Relaxed surfaces of CoGaMn2 (P42/mnm)

Miller indices refer to the conventional cell with roughly a = 8.4 Å, c = 2.9 Å. A slab's termination, or an adsorbate's site, needn't be the most stable one. Unless it was free, the lattice is the bulk crystal's, which may come from another functional.

A (211) slab (20 Co, 20 Ga and 40 Mn atoms, net moment 0.5 μB), relaxed in r2SCAN:
80
Lattice="8.8141 0 0 -2.1235 10.0625 0 0 0 25.5092" pbc="T T F"
Mn 5.532 0.449 7.159
Ga 5.348 3.08 7.169
Mn 4.067 7.834 7.267
Co 4.579 5.369 7.448
Ga 1.501 8.511 7.485
Mn 2.755 3.312 7.774
Mn 2.19 5.935 7.771
Co 3.261 0.848 7.984
Mn 0.126 3.883 8.22
Mn -0.324 6.535 8.208
Ga 0.853 1.319 8.262
Co -0.707 8.981 8.494
Mn 7.128 1.887 8.786
Ga 6.02 6.81 8.842
Mn 5.65 9.416 8.809
Co 6.546 4.369 8.899
Mn 3.099 9.583 9.53
Mn 4.62 2.069 9.558
Ga 4.155 4.656 9.644
Co 3.585 7.11 9.585
Mn 1.604 4.991 10.116
Mn 1.192 7.563 10.101
Ga 2.666 0.092 10.163
Co 2.227 2.569 10.154
Mn -0.875 5.517 10.592
Mn -1.329 8.079 10.642
Co 0.252 0.475 10.698
Ga -0.185 2.934 10.719
Mn 6.668 0.921 11.232
Mn 6.076 3.463 11.179
Co 5.545 5.934 11.276
Ga 4.947 8.369 11.256
Mn 4.157 1.208 11.948
Mn 3.531 3.73 11.944
Ga 3.114 6.345 11.893
Co 2.529 8.808 11.872
Ga 1.595 1.706 12.44
Co 1.133 4.197 12.474
Mn 0.572 6.656 12.493
Mn 0.126 9.196 12.528
Co 8.001 2.1 13.035
Mn 6.885 7.164 12.981
Mn 6.439 9.704 13.016
Ga 7.54 4.591 13.069
Mn 5.603 2.568 13.565
Mn 4.977 5.089 13.561
Co 4.482 7.552 13.637
Ga 3.897 10.015 13.616
Co 3.59 0.364 14.233
Mn 3.059 2.835 14.33
Mn 2.466 5.376 14.278
Ga 2.063 7.99 14.253
Ga 0.506 3.364 14.791
Co 0.069 5.822 14.811
Mn 1.195 0.78 14.917
Mn -0.474 8.281 14.867
Ga 6.468 6.205 15.346
Mn 7.53 1.306 15.393
Co 6.907 3.729 15.355
Mn 5.818 8.797 15.408
Ga 4.98 1.641 15.865
Co 3.425 9.25 15.924
Mn 4.514 4.228 15.951
Mn 3.912 6.777 15.979
Co 2.588 1.929 16.61
Mn 2.006 4.411 16.724
Mn 1.36 6.944 16.7
Ga 0.991 9.55 16.667
Co -1.096 7.379 17.015
Ga -0.533 4.979 17.247
Mn 0.194 2.414 17.289
Mn -1.479 9.825 17.301
Co 5.873 5.45 17.525
Mn 6.944 0.362 17.738
Mn 6.38 2.985 17.735
Ga 5.509 7.849 18.024
Co 4.555 0.928 18.061
Mn 2.944 8.526 18.243
Ga 3.787 3.217 18.34
Mn 3.603 5.848 18.35
